Relaxed structures: P31c Si3N4(10-10) on P63mc GaN(11-20)

2 cells of Si3N4(10-10) on 3 of GaN(11-20), with [0001] along [1-100]; the film is strained by +0.4% and −1.8% in the plane and +0.5% along its normal. The learned potential PET-MAD placed the film on the substrate, for up to three pairs of terminations. DFT then relaxed up to 6 Å on each side of the interface, with the rest of the substrate held and the rest of the film rigid, and the same atoms of each slab alone.

The strained slab of P31c Si3N4(10-10) alone (96 N and 72 Si atoms), relaxed in r2SCAN+rVV10:
168
Lattice="0 5.512 0 -15.5482 0 0 0 0 33.6" pbc="T T F"
N -12.133 5.448 6.532
N -4.359 5.447 6.532
N -14.931 0.544 6.696
N -7.157 0.543 6.696
N -9.818 1.817 7.132
N -2.044 1.816 7.133
Si -13.631 5.265 7.229
Si -5.857 5.265 7.229
Si -11.186 0.888 7.426
Si -3.413 0.888 7.426
Si -8.409 0.791 7.734
Si -0.634 0.791 7.734
Si -9.433 3.153 8.389
Si -1.659 3.153 8.389
N -8.64 4.72 8.631
N -0.866 4.72 8.631
N -13.614 4.413 8.767
N -5.84 4.413 8.767
N -8.247 2.036 8.942
N -0.473 2.036 8.943
N -11.407 0.573 9.093
N -3.633 0.573 9.093
N -10.929 3.263 9.296
N -3.155 3.263 9.296
Si -12.057 4.551 9.565
Si -4.283 4.551 9.565
Si -15.044 4.536 9.819
Si -7.269 4.536 9.818
Si -11.082 1.8 10.23
Si -3.308 1.8 10.231
Si -8.094 1.795 10.593
Si -0.32 1.794 10.593
N -14.794 0.481 10.806
N -7.02 0.481 10.806
N -15.264 3.339 11.097
N -7.49 3.339 11.097
N -9.7 1.507 11.199
N -1.926 1.508 11.199
N -12.372 1.998 11.345
N -4.598 1.998 11.345
N -12.413 4.745 11.251
N -4.639 4.745 11.251
Si -13.33 0.62 11.717
Si -5.556 0.62 11.716
Si -12.296 3.42 12.32
Si -4.521 3.42 12.319
Si -15.238 3.458 12.838
Si -7.464 3.458 12.838
Si -9.939 1.822 12.867
Si -2.164 1.822 12.867
N -10.757 3.335 13.119
N -2.983 3.335 13.119
N -13.611 0.7 13.43
N -5.837 0.7 13.43
N -8.303 2.056 13.401
N -0.529 2.056 13.401
N -13.613 3.455 13.43
N -5.839 3.455 13.43
N -8.303 4.811 13.459
N -0.529 4.811 13.459
N -10.757 0.58 13.74
N -2.983 0.58 13.74
Si -15.237 0.703 14.021
Si -7.463 0.703 14.021
Si -9.94 4.579 13.99
Si -2.166 4.579 13.99
Si -12.287 0.696 14.547
Si -4.513 0.696 14.547
Si -13.313 3.452 15.136
Si -5.538 3.452 15.136
N -12.4 2.056 15.58
N -4.625 2.056 15.58
N -12.362 4.81 15.555
N -4.587 4.81 15.555
N -15.313 0.579 15.748
N -7.539 0.579 15.748
N -9.731 4.25 15.675
N -1.957 4.25 15.675
N -14.775 3.334 16.058
N -7.001 3.334 16.058
Si -8.164 4.579 16.332
Si -0.39 4.579 16.332
Si -11.082 4.579 16.704
Si -3.308 4.579 16.704
Si -14.97 1.822 16.893
Si -7.196 1.822 16.893
Si -12.05 1.823 17.266
Si -4.276 1.823 17.266
N -10.886 0.58 17.539
N -3.112 0.58 17.539
N -11.428 3.337 17.848
N -3.654 3.337 17.848
N -13.619 1.492 17.92
N -5.845 1.492 17.92
N -8.474 2.052 18.044
N -0.7 2.052 18.044
N -8.513 4.809 18.018
N -0.739 4.809 18.018
Si -9.425 0.694 18.462
Si -1.65 0.694 18.462
Si -8.4 3.451 19.052
Si -0.626 3.451 19.052
Si -13.826 1.822 19.605
Si -6.052 1.822 19.605
Si -11.351 3.458 19.576
Si -3.577 3.458 19.576
N -14.644 3.335 19.857
N -6.87 3.335 19.857
N -12.19 2.056 20.139
N -4.416 2.056 20.139
N -9.724 0.7 20.168
N -1.95 0.7 20.168
N -9.726 3.455 20.168
N -1.952 3.455 20.168
N -12.19 4.811 20.197
N -4.416 4.811 20.197
N -14.644 0.58 20.479
N -6.87 0.58 20.479
Si -13.827 4.579 20.728
Si -6.053 4.579 20.728
Si -11.35 0.703 20.759
Si -3.576 0.703 20.759
Si -8.4 0.696 21.285
Si -0.625 0.696 21.285
Si -9.445 3.4 21.88
Si -1.671 3.4 21.88
N -8.486 4.778 22.248
N -0.712 4.778 22.248
N -8.52 2.018 22.346
N -0.746 2.018 22.346
N -13.589 4.262 22.394
N -5.815 4.262 22.394
N -11.381 0.593 22.498
N -3.607 0.593 22.498
N -10.907 3.249 22.787
N -3.133 3.249 22.787
Si -11.984 4.562 23
Si -4.21 4.562 23
Si -14.973 4.574 23.359
Si -7.199 4.574 23.359
Si -11.157 1.794 23.776
Si -3.383 1.794 23.776
Si -8.166 1.814 24.034
Si -0.392 1.814 24.034
N -14.807 0.525 24.284
N -7.032 0.525 24.284
N -15.298 3.353 24.5
N -7.524 3.353 24.5
N -12.144 4.799 24.648
N -4.37 4.799 24.648
N -9.725 1.664 24.82
N -1.951 1.664 24.82
N -12.528 1.981 24.961
N -4.753 1.981 24.961
Si -13.319 0.414 25.196
Si -5.545 0.414 25.196
Si -12.292 3.562 25.864
Si -4.518 3.562 25.864
Si -15.069 3.653 26.166
Si -7.295 3.653 26.166
Si -9.732 2.503 26.37
Si -1.958 2.503 26.37
N -13.705 4.588 26.471
N -5.931 4.588 26.471
N -11.022 3.33 26.881
N -3.248 3.33 26.881
N -8.225 2.683 27.059
N -0.451 2.683 27.059

The interface (72 Ga, 168 N and 72 Si atoms), relaxed in r2SCAN+rVV10:
312
Lattice="0 5.512 0 -15.5482 0 0 0 0 51.2" pbc="T T F"
N -12.298 0.934 6.509
N -7.115 0.934 6.509
N -1.933 0.934 6.509
N -14.89 4.575 6.51
N -9.708 4.575 6.51
N -4.525 4.575 6.51
Ga -10.491 0.725 6.738
Ga -5.309 0.725 6.738
Ga -0.126 0.725 6.738
Ga -13.083 4.783 6.736
Ga -7.901 4.783 6.736
Ga -2.718 4.783 6.736
N -14.906 1.835 8.096
N -9.723 1.835 8.096
N -4.54 1.835 8.096
Ga -12.957 1.857 8.058
Ga -7.774 1.857 8.058
Ga -2.591 1.857 8.058
N -12.315 3.675 8.096
Ga -10.367 3.653 8.057
N -7.133 3.675 8.096
Ga -5.184 3.653 8.057
N -1.95 3.675 8.096
Ga -0.002 3.653 8.057
N -12.325 0.927 9.686
Ga -10.371 0.911 9.713
N -7.143 0.927 9.686
Ga -5.188 0.911 9.713
N -1.96 0.927 9.686
Ga -0.005 0.911 9.713
N -14.917 4.583 9.685
Ga -12.962 4.6 9.713
N -9.734 4.583 9.685
Ga -7.779 4.6 9.713
N -4.551 4.583 9.685
Ga -2.597 4.6 9.713
N -14.909 1.837 11.28
Ga -12.957 1.837 11.28
N -9.727 1.837 11.28
Ga -7.774 1.837 11.28
N -4.544 1.837 11.28
Ga -2.592 1.837 11.28
N -12.318 3.675 11.28
Ga -10.366 3.675 11.28
N -7.135 3.675 11.28
Ga -5.183 3.675 11.28
N -1.953 3.675 11.28
Ga 0 3.675 11.28
N -12.318 0.919 12.872
Ga -10.366 0.919 12.872
N -7.135 0.919 12.872
Ga -5.183 0.919 12.872
N -1.953 0.919 12.872
Ga 0 0.919 12.872
N -14.909 4.593 12.872
Ga -12.957 4.593 12.872
N -9.727 4.593 12.872
Ga -7.774 4.593 12.872
N -4.544 4.593 12.872
Ga -2.592 4.593 12.872
N -14.909 1.837 14.463
Ga -12.957 1.837 14.463
N -9.727 1.837 14.463
Ga -7.774 1.837 14.463
N -4.544 1.837 14.463
Ga -2.592 1.837 14.463
N -12.318 3.675 14.463
Ga -10.366 3.675 14.463
N -7.135 3.675 14.463
Ga -5.183 3.675 14.463
N -1.953 3.675 14.463
Ga 0 3.675 14.463
N -12.318 0.919 16.054
Ga -10.366 0.919 16.054
N -7.135 0.919 16.054
Ga -5.183 0.919 16.054
N -1.953 0.919 16.054
Ga 0 0.919 16.054
N -14.909 4.593 16.054
Ga -12.957 4.593 16.054
N -9.727 4.593 16.054
Ga -7.774 4.593 16.054
N -4.544 4.593 16.054
Ga -2.592 4.593 16.054
N -14.909 1.837 17.645
Ga -12.957 1.837 17.645
N -9.727 1.837 17.645
Ga -7.774 1.837 17.645
N -4.544 1.837 17.645
Ga -2.592 1.837 17.645
N -12.318 3.675 17.645
Ga -10.366 3.675 17.645
N -7.135 3.675 17.645
Ga -5.183 3.675 17.645
N -1.953 3.675 17.645
Ga 0 3.675 17.645
N -12.333 0.912 19.24
Ga -10.382 0.918 19.221
N -7.114 0.921 19.22
Ga -5.164 0.935 19.239
Ga -0.009 0.911 19.224
N -14.91 4.595 19.197
Ga -12.951 4.587 19.232
N -9.719 4.601 19.233
Ga -7.774 4.606 19.221
N -4.542 4.607 19.241
N -1.964 0.925 19.279
Ga -2.594 4.591 19.257
Ga -0.019 3.637 20.718
N -14.937 1.808 20.822
N -9.705 1.851 20.759
Ga -7.774 1.866 20.762
N -4.54 1.872 20.805
N -12.304 3.64 20.772
Ga -10.369 3.672 20.828
N -7.119 3.699 20.827
Ga -5.156 3.71 20.842
Ga -12.963 1.817 20.865
Ga -2.595 1.826 20.924
N -1.968 3.68 20.873
N -14.815 4.584 22.233
Ga -7.861 4.66 22.334
Ga -0.035 0.81 22.387
N -12.293 0.879 22.423
N -7.099 0.929 22.374
Ga -10.389 0.952 22.37
Ga -12.856 4.56 22.404
N -9.768 4.637 22.438
Ga -5.141 1.019 22.455
Ga -2.554 4.582 22.527
N -4.532 4.697 22.473
N -1.975 0.909 22.593
Ga -15.258 3.38 23.53
Ga -7.992 1.891 23.706
N -14.739 1.664 23.843
N -9.774 1.96 23.823
N -4.503 2.081 23.855
N -1.6 3.561 23.934
Ga -5.319 3.688 23.884
N -12.404 3.611 23.952
Ga -10.56 3.662 24.036
N -7.275 3.731 23.951
Ga -12.732 1.754 24.147
Ga -2.706 1.886 24.288
Si -8.046 4.076 25.485
Si -1.124 4.058 25.516
Si -14.903 1.366 25.558
N -0.489 0.117 25.787
N -8.028 0.247 25.84
N -13.256 1.142 25.913
N -9.822 4.101 26.006
N -15.533 2.913 26.144
N -5.26 0.627 26.289
N -2.63 1.715 26.283
Si -6.768 1.211 26.415
N -7.366 2.839 26.384
N -2.549 4.385 26.42
N -10.706 1.408 26.545
Si -9.586 0.23 26.727
Si -1.831 0.37 26.871
Si -10.444 2.895 27.248
Si -2.742 3.013 27.382
Si -12.644 1.39 27.525
Si -4.862 1.21 27.815
Si -15.316 2.989 27.894
N -12.009 2.999 27.981
Si -7.548 2.95 28.089
N -4.261 2.805 28.173
N -6.704 1.438 28.319
N -14.394 1.587 28.267
N -9.168 0.154 28.446
N -1.36 0.311 28.527
N -9.186 2.955 28.504
N -1.401 3.01 28.517
N -14.479 4.355 28.467
N -6.681 4.281 28.619
N -12.022 0.154 28.672
N -4.158 0.04 28.829
Si -15.23 0.293 29.02
Si -12.834 4.152 28.967
Si -7.574 0.151 29.096
Si -5.017 4.061 29.074
Si -10.531 0.237 29.542
Si -2.643 0.223 29.657
Si -9.502 2.989 30.199
Si -1.678 2.989 30.201
N -10.381 1.578 30.619
N -2.608 1.605 30.645
N -10.423 4.366 30.589
N -13.033 3.819 30.686
N -5.262 3.766 30.745
N -2.609 4.345 30.654
N -15.204 0.141 30.773
N -7.451 0.129 30.8
N -7.996 2.876 31.106
N -0.221 2.876 31.106
Si -14.607 4.121 31.38
Si -6.833 4.121 31.38
Si -11.689 4.121 31.752
Si -3.915 4.121 31.752
Si -7.801 1.364 31.941
Si -0.027 1.364 31.941
Si -10.721 1.365 32.314
Si -2.946 1.365 32.314
N -11.884 0.122 32.587
N -4.11 0.122 32.587
N -11.342 2.879 32.896
N -3.568 2.879 32.896
N -9.151 1.034 32.968
N -1.377 1.034 32.968
N -14.297 1.594 33.092
N -6.523 1.594 33.092
N -14.258 4.351 33.066
N -6.484 4.351 33.066
Si -13.346 0.236 33.51
Si -5.572 0.236 33.51
Si -14.371 2.993 34.1
Si -6.597 2.993 34.1
Si -11.419 3 34.624
Si -3.645 3 34.624
Si -8.945 1.364 34.654
Si -1.171 1.364 34.654
N -8.127 2.877 34.905
N -0.353 2.877 34.905
N -13.047 0.242 35.216
N -5.272 0.242 35.216
N -10.58 1.597 35.187
N -2.806 1.597 35.187
N -13.045 2.997 35.216
N -5.271 2.997 35.216
N -10.58 4.353 35.245
N -2.806 4.353 35.245
N -8.126 0.122 35.526
N -0.352 0.122 35.526
Si -11.421 0.245 35.807
Si -3.646 0.245 35.807
Si -8.944 4.121 35.776
Si -1.17 4.121 35.776
Si -14.371 0.238 36.333
Si -6.597 0.238 36.333
Si -13.345 2.994 36.922
Si -5.571 2.994 36.922
N -14.296 4.352 37.341
N -6.522 4.352 37.341
N -14.258 1.598 37.366
N -6.484 1.598 37.366
N -11.344 0.121 37.534
N -3.57 0.121 37.534
N -9.152 3.792 37.461
N -1.378 3.792 37.461
N -11.883 2.876 37.844
N -4.109 2.876 37.844
Si -10.72 4.121 38.118
Si -2.946 4.121 38.118
Si -7.802 4.121 38.49
Si -0.028 4.121 38.49
Si -11.688 1.364 38.679
Si -3.914 1.364 38.679
Si -14.608 1.365 39.052
Si -6.833 1.365 39.052
N -7.997 0.122 39.325
N -0.223 0.122 39.325
N -15.229 2.879 39.634
N -7.455 2.879 39.634
N -13.038 1.034 39.706
N -5.264 1.034 39.706
N -10.402 1.597 39.78
N -2.628 1.597 39.78
N -10.397 4.341 39.797
N -2.623 4.341 39.797
Si -9.487 0.229 40.205
Si -1.713 0.229 40.205
Si -10.494 2.966 40.816
Si -2.72 2.966 40.816
Si -12.815 1.327 41.436
Si -5.041 1.327 41.436
Si -15.316 2.951 41.352
Si -7.542 2.951 41.352
N -11.936 2.811 41.752
N -4.162 2.811 41.752
N -9.199 0.245 41.884
N -1.425 0.245 41.884
N -14.487 1.534 41.872
N -6.713 1.534 41.872
N -9.168 2.941 41.897
N -1.394 2.941 41.897
N -14.61 4.213 42.231
N -6.836 4.213 42.231
N -12.05 0.119 42.38
N -4.276 0.119 42.38
Si -15.352 0.194 42.392
Si -7.577 0.194 42.392
Si -10.485 0.241 43.052
Si -2.71 0.241 43.052
Si -12.189 3.962 43.089
Si -4.415 3.962 43.089
Si -9.575 3.029 43.572
Si -1.801 3.029 43.572
N -10.603 4.266 43.839
N -2.829 4.266 43.839
Si -14.573 3.946 44.044
Si -6.799 3.946 44.044
N -15.283 0.06 44.203
N -7.509 0.06 44.203
N -10.025 1.446 44.194
N -2.251 1.446 44.194
N -13.085 3.479 44.391
N -5.31 3.479 44.391
N -8.103 2.948 44.546
N -0.329 2.948 44.546
Si -8.42 1.315 44.708
Si -0.646 1.315 44.708

The strained slab of P31c Si3N4(10-10) alone (96 N and 72 Si atoms), relaxed in r2SCAN+rVV10:
168
Lattice="0 5.512 0 -15.5482 0 0 0 0 32" pbc="T T F"
Si -8.388 4.085 6.505
Si -0.614 4.085 6.505
N -8.073 0.2 6.658
N -0.299 0.2 6.658
N -13.06 0.747 6.795
N -5.286 0.747 6.796
N -15.256 2.828 6.991
N -7.482 2.828 6.99
N -9.996 4.216 7.017
N -2.222 4.216 7.017
Si -14.551 1.208 7.16
Si -6.777 1.208 7.16
N -10.579 1.523 7.36
N -2.805 1.523 7.36
Si -9.549 0.287 7.633
Si -1.775 0.286 7.633
Si -12.168 1.219 8.105
Si -4.393 1.219 8.105
Si -10.462 3.01 8.151
Si -2.689 3.009 8.152
N -12.03 2.882 8.818
N -4.257 2.882 8.818
Si -15.338 2.967 8.807
Si -7.564 2.966 8.807
N -14.594 1.467 8.964
N -6.819 1.467 8.964
N -9.149 0.191 9.312
N -1.375 0.191 9.312
N -9.183 3.007 9.329
N -1.409 3.007 9.329
N -14.468 4.301 9.327
N -6.694 4.301 9.327
N -11.908 0.059 9.431
N -4.134 0.059 9.431
Si -12.797 4.097 9.755
Si -5.023 4.097 9.755
Si -15.295 0.203 9.855
Si -7.521 0.203 9.855
Si -10.479 0.214 10.391
Si -2.705 0.214 10.391
Si -9.477 2.987 11.009
Si -1.703 2.987 11.009
N -10.385 1.587 11.419
N -2.611 1.587 11.419
N -10.387 4.359 11.433
N -2.613 4.359 11.433
N -13.02 3.821 11.477
N -5.246 3.821 11.477
N -15.193 0.139 11.575
N -7.419 0.139 11.576
N -7.986 2.874 11.892
N -0.211 2.874 11.892
Si -14.597 4.119 12.165
Si -6.823 4.119 12.165
Si -11.679 4.119 12.537
Si -3.905 4.119 12.537
Si -7.791 1.362 12.726
Si -0.017 1.362 12.726
Si -10.711 1.363 13.099
Si -2.937 1.363 13.099
N -11.874 0.12 13.373
N -4.1 0.12 13.373
N -11.332 2.877 13.682
N -3.558 2.877 13.682
N -9.141 1.032 13.753
N -1.367 1.032 13.753
N -14.287 1.592 13.878
N -6.513 1.592 13.878
N -14.248 4.349 13.852
N -6.474 4.349 13.852
Si -13.336 0.234 14.296
Si -5.562 0.234 14.296
Si -14.361 2.991 14.886
Si -6.587 2.991 14.886
Si -8.935 1.362 15.439
Si -1.161 1.362 15.439
Si -11.409 2.998 15.41
Si -3.635 2.998 15.41
N -8.117 2.875 15.691
N -0.343 2.875 15.691
N -13.037 0.24 16.002
N -5.263 0.24 16.002
N -10.57 1.595 15.973
N -2.796 1.595 15.973
N -13.035 2.995 16.002
N -5.261 2.995 16.002
N -10.57 4.351 16.031
N -2.796 4.351 16.031
N -8.116 0.12 16.312
N -0.342 0.12 16.312
Si -11.411 0.243 16.593
Si -3.636 0.243 16.593
Si -8.934 4.119 16.562
Si -1.16 4.119 16.562
Si -14.361 0.236 17.119
Si -6.587 0.236 17.119
Si -13.335 2.992 17.707
Si -5.561 2.992 17.707
N -14.286 4.35 18.127
N -6.512 4.35 18.127
N -14.248 1.596 18.151
N -6.474 1.596 18.151
N -9.142 3.789 18.247
N -1.368 3.789 18.247
N -11.334 0.119 18.32
N -3.56 0.119 18.32
N -11.873 2.874 18.63
N -4.099 2.874 18.63
Si -10.71 4.119 18.904
Si -2.936 4.119 18.904
Si -7.792 4.119 19.276
Si -0.018 4.119 19.276
Si -11.678 1.362 19.465
Si -3.904 1.362 19.465
Si -14.598 1.363 19.837
Si -6.824 1.363 19.837
N -7.987 0.12 20.111
N -0.213 0.12 20.111
N -15.219 2.877 20.42
N -7.445 2.877 20.42
N -13.028 1.032 20.492
N -5.254 1.032 20.492
N -10.392 1.595 20.566
N -2.618 1.595 20.566
N -10.387 4.339 20.582
N -2.613 4.339 20.582
Si -9.477 0.227 20.991
Si -1.703 0.227 20.991
Si -10.484 2.964 21.602
Si -2.71 2.964 21.602
Si -15.306 2.949 22.138
Si -7.532 2.949 22.138
Si -12.805 1.325 22.222
Si -5.031 1.325 22.222
N -11.926 2.809 22.538
N -4.152 2.809 22.538
N -9.189 0.243 22.669
N -1.415 0.243 22.669
N -14.477 1.532 22.658
N -6.703 1.532 22.658
N -9.159 2.939 22.683
N -1.384 2.939 22.683
N -14.6 4.211 23.017
N -6.826 4.211 23.017
N -12.04 0.117 23.166
N -4.266 0.117 23.166
Si -15.342 0.192 23.178
Si -7.567 0.192 23.178
Si -10.475 0.239 23.838
Si -2.7 0.239 23.838
Si -12.179 3.96 23.875
Si -4.405 3.96 23.875
Si -9.565 3.027 24.358
Si -1.791 3.027 24.358
N -10.593 4.264 24.624
N -2.819 4.264 24.624
Si -14.563 3.944 24.829
Si -6.789 3.944 24.829
N -15.273 0.058 24.988
N -7.499 0.058 24.988
N -10.015 1.444 24.98
N -2.241 1.444 24.98
N -13.075 3.477 25.177
N -5.3 3.477 25.177
N -8.093 2.946 25.332
N -0.319 2.946 25.332
Si -8.41 1.313 25.494
Si -0.636 1.313 25.494
